Relaxed structures: P63/mmc TaS2(0001) on I4/mmm MoSi2(110)

7 cells of TaS2(0001) on 4 of MoSi2(110), with [1-540] along [1-11]; the film is strained by +2.9% and +2.7% in the plane and −1.9% along its normal. The learned potential PET-MAD placed the film on the substrate, for up to three pairs of terminations. DFT then relaxed up to 6 Å on each side of the interface, with the rest of the substrate held and the rest of the film rigid, and the same atoms of each slab alone.

The interface (24 Mo, 28 S, 48 Si and 14 Ta atoms), relaxed in r2SCAN+rVV10:
114
Lattice="9.0313 0 0 -4.5019 7.8293 0 0 0 35.84" pbc="T T F"
Si 3.409 0.65 6.55
Si 7.925 0.65 6.55
Si 1.158 4.564 6.55
Si 5.674 4.564 6.55
Mo 1.136 1.962 6.634
Mo 5.652 1.962 6.634
Si -1.139 3.279 6.552
Si 3.377 3.279 6.552
Mo -1.115 5.877 6.634
Mo 3.401 5.877 6.634
Si -3.39 7.193 6.552
Si 1.126 7.193 6.552
Mo 0.001 0.001 8.82
Mo 4.517 0.001 8.82
Si 2.251 1.311 8.778
Si 6.767 1.311 8.778
Si 0.016 2.605 8.778
Si 4.531 2.605 8.778
Mo -2.25 3.915 8.82
Mo 2.266 3.915 8.82
Si 0 5.226 8.778
Si 4.516 5.226 8.778
Si -2.235 6.52 8.778
Si 2.28 6.52 8.778
Si 3.398 0.646 11.044
Si 7.914 0.646 11.044
Mo 1.132 1.957 11.044
Mo 5.648 1.957 11.044
Si -1.134 3.268 11.044
Si 3.382 3.268 11.044
Si 1.147 4.561 11.044
Si 5.663 4.561 11.044
Mo -1.119 5.872 11.044
Mo 3.397 5.872 11.044
Si -3.385 7.183 11.044
Si 1.131 7.183 11.044
Mo 0.004 0.002 13.291
Mo 4.519 0.007 13.295
Si 2.249 1.316 13.325
Si 6.775 1.318 13.297
Si 0.023 2.606 13.327
Si 4.534 2.608 13.297
Mo -2.241 3.918 13.295
Mo 2.266 3.918 13.294
Si 0.005 5.226 13.303
Si 4.52 5.226 13.287
Si -2.226 6.523 13.313
Si 2.277 6.522 13.293
Mo 5.668 1.977 15.521
Si 5.683 4.571 15.55
Mo -1.105 5.883 15.543
Mo 3.393 5.871 15.504
Si 3.415 0.658 15.611
Si 7.933 0.654 15.575
Mo 1.143 1.959 15.568
Si -1.109 3.284 15.62
Si 3.373 3.267 15.561
Si 1.146 4.552 15.601
Si -3.393 7.2 15.561
Si 1.128 7.204 15.559
Si 4.56 2.636 17.719
Si 4.496 5.228 17.698
Si 2.253 6.457 17.698
Si -2.196 6.586 17.705
Mo 4.588 0.04 17.77
Si 6.825 1.427 17.754
Mo 2.333 3.887 17.793
Mo -2.285 4.019 17.786
Mo 4.467 7.77 17.775
Si 2.198 1.257 17.994
Si 0.034 5.242 17.972
Si 0.049 2.586 18.126
S 3.767 7.181 20.245
S 5.521 1.4 20.302
S 2.903 3.76 20.281
S 6.294 4.706 20.254
S 0.39 5.886 20.343
S 2.355 0.505 20.372
S -0.206 2.609 20.447
Ta 4.909 3.315 21.79
Ta 2.389 5.664 21.797
Ta -3.383 6.671 21.797
Ta 7.464 1.095 21.865
Ta -0.885 4.491 21.925
Ta -0.217 7.803 21.887
Ta 1.739 2.262 21.951
S 3.03 3.806 23.323
S 6.19 4.816 23.324
S 3.726 7.088 23.304
S 2.345 0.347 23.372
S 5.56 1.498 23.358
S -0.242 2.593 23.392
S 0.474 5.961 23.369
S 0.464 0.745 26.28
S 3.692 1.863 26.28
S 6.919 2.982 26.28
S 1.115 4.1 26.28
S 4.343 5.218 26.28
S -1.461 6.337 26.28
S 1.766 7.455 26.28
Ta 7.559 1.115 27.794
Ta 1.755 2.234 27.794
Ta 4.983 3.352 27.794
Ta -0.821 4.471 27.794
Ta 2.406 5.589 27.794
Ta -3.398 6.708 27.794
Ta -0.17 7.826 27.794
S 0.461 0.74 29.324
S 3.688 1.858 29.324
S 6.916 2.977 29.324
S 1.112 4.095 29.324
S 4.339 5.213 29.324
S -1.465 6.332 29.324
S 1.763 7.45 29.324

The strained slab of P63/mmc TaS2(0001) alone (28 S and 14 Ta atoms), relaxed in r2SCAN+rVV10:
42
Lattice="9.0313 0 0 -4.5019 7.8293 0 0 0 22.4" pbc="T T F"
S 2.401 0.413 6.657
S 5.629 1.532 6.657
S -0.175 2.65 6.657
S 3.052 3.769 6.657
S -2.751 4.887 6.657
S 0.476 6.005 6.657
S 3.703 7.124 6.657
Ta 4.351 0.037 8.185
Ta 7.577 1.155 8.185
Ta 1.774 2.274 8.185
Ta 5.001 3.392 8.185
Ta -0.802 4.511 8.185
Ta 2.424 5.63 8.185
Ta -3.379 6.748 8.185
S 2.401 0.412 9.706
S 5.629 1.531 9.706
S -0.175 2.649 9.706
S 3.052 3.768 9.706
S -2.752 4.886 9.706
S 0.476 6.005 9.706
S 3.703 7.123 9.706
S 0.454 0.79 12.696
S 3.682 1.908 12.696
S 6.909 3.027 12.696
S 1.105 4.145 12.696
S 4.333 5.264 12.696
S -1.471 6.382 12.696
S 1.756 7.501 12.696
Ta 4.322 0.042 14.211
Ta 7.549 1.161 14.211
Ta 1.745 2.279 14.211
Ta 4.973 3.397 14.211
Ta -0.831 4.516 14.211
Ta 2.396 5.634 14.211
Ta -3.408 6.753 14.211
S 0.451 0.785 15.74
S 3.678 1.903 15.74
S 6.906 3.022 15.74
S 1.102 4.14 15.74
S 4.329 5.259 15.74
S -1.475 6.377 15.74
S 1.753 7.496 15.74
